Relaxed surfaces of Ca2Sb2O7 (Fd-3m)

Miller indices refer to the conventional cell with roughly a = 10.3 Å. A slab's termination, or an adsorbate's site, needn't be the most stable one. Unless it was free, the lattice is the bulk crystal's, which may come from another functional.

A (110) slab (12 Ca, 42 O and 12 Sb atoms), relaxed in r2SCAN with the first 22 atoms held:
66
Lattice="7.3141 0 0 0 10.3437 0 0 0 24.5435" pbc="T T F"
O 4.038 3.879 11.167
O 6.933 3.879 11.167
O 0.381 6.465 11.167
O 3.276 6.465 11.167
Ca 1.829 2.586 11.548
Sb 5.486 2.586 11.548
Sb 1.829 7.758 11.548
Ca 5.486 7.758 11.548
O 4.038 1.293 11.929
O 6.933 1.293 11.929
O 0.381 9.051 11.929
O 3.276 9.051 11.929
Sb 0 0 13.376
Sb 3.657 0 13.376
O 1.829 0.754 13.376
O 5.486 3.34 13.376
O 1.829 3.879 13.376
Ca 0 5.172 13.376
Ca 3.657 5.172 13.376
O 5.486 6.465 13.376
O 1.829 7.003 13.376
O 5.486 9.589 13.376
O 3.983 1.459 7.443
O 6.988 1.459 7.443
O 0.326 8.885 7.443
O 3.331 8.885 7.443
Ca 1.829 2.545 7.89
Ca 5.486 7.799 7.89
Sb 5.486 2.489 7.983
Sb 1.829 7.855 7.983
O 4.077 3.887 8.261
O 6.894 3.887 8.261
O 0.42 6.456 8.261
O 3.237 6.456 8.261
Ca 0 0 9.45
Ca 3.657 0 9.45
O 1.829 1.311 9.654
O 1.829 4.372 9.716
Sb 0 5.172 9.673
Sb 3.657 5.172 9.673
O 5.486 5.972 9.716
O 5.486 9.033 9.654
O 5.486 1.749 9.784
O 1.829 8.595 9.784
O 3.99 1.3 14.801
O 6.982 1.3 14.801
O 0.333 9.043 14.801
O 3.325 9.043 14.801
Ca 1.829 2.494 15.134
Ca 5.486 7.849 15.134
Sb 5.486 2.518 15.265
Sb 1.829 7.825 15.265
O 3.996 3.871 15.588
O 6.976 3.871 15.588
O 0.339 6.472 15.588
O 3.319 6.472 15.588
Ca 0 0 16.96
Ca 3.657 0 16.96
O 1.829 1.235 16.967
O 5.486 1.786 17.008
Sb 0 5.172 16.991
Sb 3.657 5.172 16.991
O 1.829 8.558 17.008
O 5.486 9.109 16.967
O 1.829 4.681 17.543
O 5.486 5.663 17.543

A (110) slab (12 Ca, 42 O and 12 Sb atoms), relaxed in r2SCAN:
66
Lattice="7.3141 0 0 0 10.3437 0 0 0 25.9911" pbc="T T F"
Sb 5.486 2.687 7.545
Ca 5.486 7.405 7.692
O 4.03 3.876 7.886
O 6.941 3.876 7.886
O 0.231 6.574 7.939
O 3.426 6.574 7.939
O 5.486 9.011 9.152
O 5.486 1.754 9.318
Sb 0.046 5.219 9.271
Sb 3.611 5.219 9.271
O 1.829 1.116 9.381
O 1.829 8.717 9.417
O 1.829 4.458 9.461
O 5.486 5.88 9.485
Ca 0.003 10.249 9.515
Ca 3.654 10.249 9.515
O 4.013 3.87 10.756
O 6.958 3.87 10.756
O 0.37 6.479 10.826
O 3.287 6.479 10.826
Sb 5.486 2.631 11.146
Ca 1.829 2.656 11.066
Ca 5.486 7.698 11.149
Sb 1.829 7.779 11.123
O 4.043 1.306 11.535
O 6.928 1.306 11.535
O 0.328 9.057 11.571
O 3.329 9.057 11.571
Sb 3.663 0.025 12.996
Sb 7.308 0.025 12.996
O 1.829 0.768 12.996
O 5.486 3.359 12.996
O 1.829 3.854 12.996
Ca 0.02 5.201 12.996
Ca 3.637 5.201 12.996
O 5.486 6.456 12.996
O 1.829 7.067 12.996
O 5.486 9.618 12.996
O 0.328 9.057 14.421
O 3.329 9.057 14.421
O 4.043 1.306 14.456
O 6.928 1.306 14.456
Sb 5.486 2.631 14.846
Ca 5.486 7.698 14.842
Ca 1.829 2.656 14.925
Sb 1.829 7.779 14.868
O 4.013 3.87 15.235
O 6.958 3.87 15.235
O 0.37 6.479 15.165
O 3.287 6.479 15.165
O 1.829 4.458 16.531
O 5.486 5.88 16.507
Ca 0.003 10.249 16.476
Ca 3.654 10.249 16.476
O 1.829 1.116 16.61
O 1.829 8.717 16.574
O 5.486 1.754 16.673
Sb 0.046 5.219 16.72
Sb 3.611 5.219 16.72
O 5.486 9.011 16.839
O 4.03 3.876 18.105
O 6.941 3.876 18.105
O 0.231 6.574 18.052
O 3.426 6.574 18.052
Ca 5.486 7.405 18.299
Sb 5.486 2.687 18.446

A (111) slab (16 Ca, 56 O and 16 Sb atoms), relaxed in r2SCAN with the first 38 atoms held:
88
Lattice="7.3141 0 0 0 12.6684 0 0 0 26.9638" pbc="T T F"
Ca 1.829 1.056 11.553
Sb 5.486 1.056 11.553
Sb 0 4.223 11.553
Sb 3.657 4.223 11.553
Sb 1.829 7.39 11.553
Ca 5.486 7.39 11.553
Sb 0 10.557 11.553
Sb 3.657 10.557 11.553
O 1.829 3.607 11.989
O 0.381 6.114 11.989
O 3.276 6.114 11.989
O 5.486 9.941 11.989
O 4.038 12.448 11.989
O 6.933 12.448 11.989
O 5.486 1.495 13.482
O 4.038 4.003 13.482
O 6.933 4.003 13.482
O 1.829 7.83 13.482
O 0.381 10.337 13.482
O 3.276 10.337 13.482
O 1.829 1.056 13.793
O 5.486 7.39 13.793
Ca 0 0 14.539
Ca 3.657 0 14.539
Ca 1.829 3.167 14.539
Sb 5.486 3.167 14.539
Ca 0 6.334 14.539
Ca 3.657 6.334 14.539
Sb 1.829 9.501 14.539
Ca 5.486 9.501 14.539
O 1.829 5.278 15.286
O 5.486 11.613 15.286
O 4.038 2.331 15.597
O 6.933 2.331 15.597
O 5.486 4.839 15.597
O 0.381 8.665 15.597
O 3.276 8.665 15.597
O 1.829 11.173 15.597
O 0.341 5.976 7.529
O 3.316 5.976 7.529
O 5.486 9.527 7.623
O 5.486 3.062 7.878
O 1.829 9.455 7.882
Ca 5.486 5.224 8.321
Ca 3.675 8.283 8.366
Ca 7.296 8.283 8.366
Sb 5.486 11.283 8.371
Sb 1.829 5.44 8.558
Ca 3.787 2.101 8.781
Ca 7.184 2.101 8.781
Ca 1.829 11.417 8.76
O 1.829 0.998 9.056
O 5.486 7.262 9.314
O 0.458 4.336 9.616
O 3.199 4.336 9.616
O 3.979 10.81 9.611
O 6.992 10.81 9.611
O 5.486 0.677 9.663
O 1.829 7.028 9.657
O 5.486 4.814 11.103
O 1.829 11.201 11.142
O 3.998 2.323 11.176
O 6.973 2.323 11.176
O 0.368 8.664 11.151
O 3.289 8.664 11.151
O 0.243 0.146 16.869
O 3.414 0.146 16.869
O 5.486 9.16 16.893
O 1.829 2.793 17.084
O 4.013 6.539 17.182
O 6.958 6.539 17.182
Ca 1.829 5.315 17.432
Ca 5.486 11.591 17.4
Sb 0.036 2.001 17.519
Sb 3.621 2.001 17.519
Sb 5.486 5.207 17.502
Sb 1.829 11.743 17.527
Sb 3.699 8.536 17.564
Sb 7.272 8.536 17.564
O 4.018 3.949 18.041
O 6.953 3.949 18.041
O 1.829 7.876 18.021
O 0.373 10.44 18.023
O 3.284 10.44 18.023
O 5.486 1.426 18.085
O 1.829 0.708 18.75
O 4.751 8.249 19.296
O 6.22 8.249 19.296

A (331) slab (20 Ca, 70 O and 20 Sb atoms), relaxed in r2SCAN with the first 44 atoms held:
110
Lattice="7.3141 0 0 3.657 15.9407 0 0 0 26.7614" pbc="T T F"
O 1.829 1.573 11.193
Sb 3.657 0.839 11.366
Sb 7.314 0.839 11.366
Ca 5.486 8.809 11.366
Sb 9.143 8.809 11.366
O 5.486 0.105 11.539
O 3.276 7.638 12.033
O 7.695 7.638 12.033
O 5.486 13.529 12.132
O 9.143 13.004 12.256
O 4.038 2.43 12.479
O 6.933 2.43 12.479
Ca 1.829 3.775 12.553
Sb 5.486 3.775 12.553
O 4.038 5.121 12.627
O 6.933 5.121 12.627
Ca 3.657 11.746 12.553
Ca 7.314 11.746 12.553
O 5.486 10.487 12.849
O 9.143 9.963 12.973
O 4.038 15.853 13.072
O 6.933 15.853 13.072
O 5.486 7.446 13.566
Sb 3.657 6.712 13.739
Sb 7.314 6.712 13.739
Sb 5.486 14.682 13.739
Ca 9.143 14.682 13.739
O 1.829 5.978 13.912
O 4.038 13.511 14.406
O 6.933 13.511 14.406
O 5.486 3.461 14.505
O 1.829 2.936 14.629
Ca 3.657 1.678 14.926
Ca 7.314 1.678 14.926
O 3.276 8.302 14.852
O 7.695 8.302 14.852
Ca 5.486 9.648 14.926
Sb 9.143 9.648 14.926
O 3.276 10.994 15
O 7.695 10.994 15
O 5.486 0.419 15.222
O 5.486 15.836 15.346
O 4.038 5.785 15.445
O 6.933 5.785 15.445
O 3.342 6.994 7.44
O 7.629 6.994 7.44
O 1.829 1.156 7.538
Ca 5.486 7.943 7.73
O 3.243 9.579 7.725
O 7.728 9.579 7.725
Sb 9.143 8.034 7.796
Ca 3.808 15.793 7.969
Ca 7.164 15.793 7.969
O 9.143 14.972 8.122
O 4.008 3.975 8.307
O 6.963 3.975 8.307
O 5.486 14.119 8.267
Ca 1.829 3.033 8.774
O 5.486 10.41 8.792
O 9.143 11.794 8.834
Sb 3.586 10.928 9.041
Sb 7.386 10.928 9.041
Sb 5.486 3.068 9.055
O 4.094 1.682 9.624
O 6.877 1.682 9.624
O 5.486 7.242 9.741
O 1.829 7.737 9.73
Ca 3.677 5.816 9.946
Ca 7.294 5.816 9.946
O 4.017 12.481 10.097
O 6.954 12.481 10.097
Sb 5.486 13.86 10.146
Ca 9.143 13.938 10.186
O 4.006 15.152 10.307
O 6.965 15.152 10.307
O 1.829 4.643 10.399
O 5.486 4.178 10.646
O 3.305 9.966 10.683
O 7.667 9.966 10.683
O 9.143 13.37 15.928
Ca 1.829 4.625 16.143
Sb 5.486 4.663 16.232
Sb 3.653 12.591 16.173
Sb 7.318 12.591 16.173
O 5.486 11.845 16.327
O 4.028 3.429 16.848
O 6.943 3.429 16.848
O 9.143 9.208 16.811
O 5.486 8.824 17.021
O 0.206 0.863 17.11
O 3.451 0.863 17.11
Ca 9.143 15.455 17.136
O 4.04 14.213 17.272
O 6.931 14.213 17.272
Sb 5.486 15.571 17.312
Ca 3.726 7.473 17.436
Ca 7.245 7.473 17.436
O 1.829 6.341 17.537
O 5.486 5.839 17.727
O 3.229 11.636 17.816
O 7.742 11.636 17.816
O 1.829 3.272 18.316
Sb 3.559 2.292 18.425
Sb 7.412 2.292 18.425
Sb 9.143 10.279 18.417
Ca 5.486 10.398 18.478
O 1.829 0.586 19.042
O 5.486 1.976 19.025
O 3.351 9.412 19.155
O 7.62 9.412 19.155

A (211) slab (20 Ca, 70 O and 20 Sb atoms), relaxed in r2SCAN with the first 40 atoms held:
110
Lattice="7.3141 0 0 0 17.9158 0 0 0 25.577" pbc="T T F"
O 4.038 1.057 10.897
O 6.933 1.057 10.897
O 4.038 14.494 10.897
O 6.933 14.494 10.897
O 1.829 2.55 11.293
O 1.829 7.029 11.293
Ca 1.829 0 11.733
Sb 5.486 0 11.733
O 5.486 6.718 11.733
Sb 1.829 8.958 11.733
Ca 5.486 8.958 11.733
O 5.486 11.197 11.733
O 1.829 10.886 12.173
O 1.829 15.365 12.173
O 4.038 3.421 12.569
O 6.933 3.421 12.569
O 4.038 16.858 12.569
O 6.933 16.858 12.569
Ca 0 5.972 12.788
Ca 3.657 5.972 12.788
Sb 0 14.93 12.788
Sb 3.657 14.93 12.788
O 0.381 8.522 13.008
O 3.276 8.522 13.008
O 0.381 13.001 13.008
O 3.276 13.001 13.008
O 5.486 1.057 13.404
O 5.486 14.494 13.404
O 1.829 0.746 13.844
Ca 1.829 2.986 13.844
Sb 5.486 2.986 13.844
O 1.829 5.225 13.844
Sb 1.829 11.944 13.844
Ca 5.486 11.944 13.844
O 5.486 4.914 14.284
O 5.486 9.393 14.284
O 0.381 10.886 14.68
O 3.276 10.886 14.68
O 0.381 15.365 14.68
O 3.276 15.365 14.68
Sb 5.486 11.939 7.45
O 5.486 0.685 7.49
Ca 5.486 2.763 7.772
O 1.829 9.168 7.822
O 1.829 4.9 7.944
O 4.036 10.659 7.863
O 6.935 10.659 7.863
O 3.983 15.365 8.39
O 6.988 15.365 8.39
Sb 0.081 8.97 8.643
Sb 3.576 8.97 8.643
Ca 3.755 17.845 8.657
Ca 7.216 17.845 8.657
O 0.181 2.459 8.765
O 3.476 2.459 8.765
O 0.264 7.068 8.825
O 3.393 7.068 8.825
O 5.486 8.544 8.986
O 5.486 12.84 9.172
Sb 1.829 5.895 9.518
Ca 1.829 14.927 9.473
Sb 5.486 14.965 9.504
O 1.829 17.204 9.538
O 1.829 12.696 9.705
Ca 5.486 5.987 9.769
O 5.486 3.59 10.103
O 5.486 16.902 10.071
O 0.371 4.958 10.494
O 3.286 4.958 10.494
O 0.374 9.506 10.461
O 3.283 9.506 10.461
Sb 0.017 2.984 10.599
Sb 3.64 2.984 10.599
Ca 3.659 12.082 10.753
Ca 7.312 12.082 10.753
Sb 0.01 8.973 14.929
Sb 3.647 8.973 14.929
Ca 0.081 17.79 15.008
Ca 3.576 17.79 15.008
O 4.026 2.534 15.123
O 6.945 2.534 15.123
O 4.041 7.039 15.14
O 6.93 7.039 15.14
O 1.829 8.434 15.454
O 1.829 12.978 15.478
Ca 1.829 5.991 15.847
Sb 5.486 5.977 16.001
Ca 5.486 14.932 16.035
O 5.486 12.607 16.062
Sb 1.829 15 16.115
O 5.486 17.248 16.167
O 1.829 16.911 16.295
O 1.829 3.577 16.586
O 3.945 4.96 16.754
O 7.027 4.96 16.754
O 4.051 9.484 16.793
O 6.92 9.484 16.793
Ca 0.145 12.12 16.925
Ca 3.512 12.12 16.925
Sb 3.694 3.027 16.964
Sb 7.277 3.027 16.964
O 0.294 14.432 17.158
O 3.363 14.432 17.158
O 5.486 7.049 17.628
O 0.258 1.344 17.683
O 3.399 1.344 17.683
O 5.486 2.913 17.777
Ca 5.486 0.425 17.996
Sb 5.486 8.937 18
O 1.829 11.529 18.212
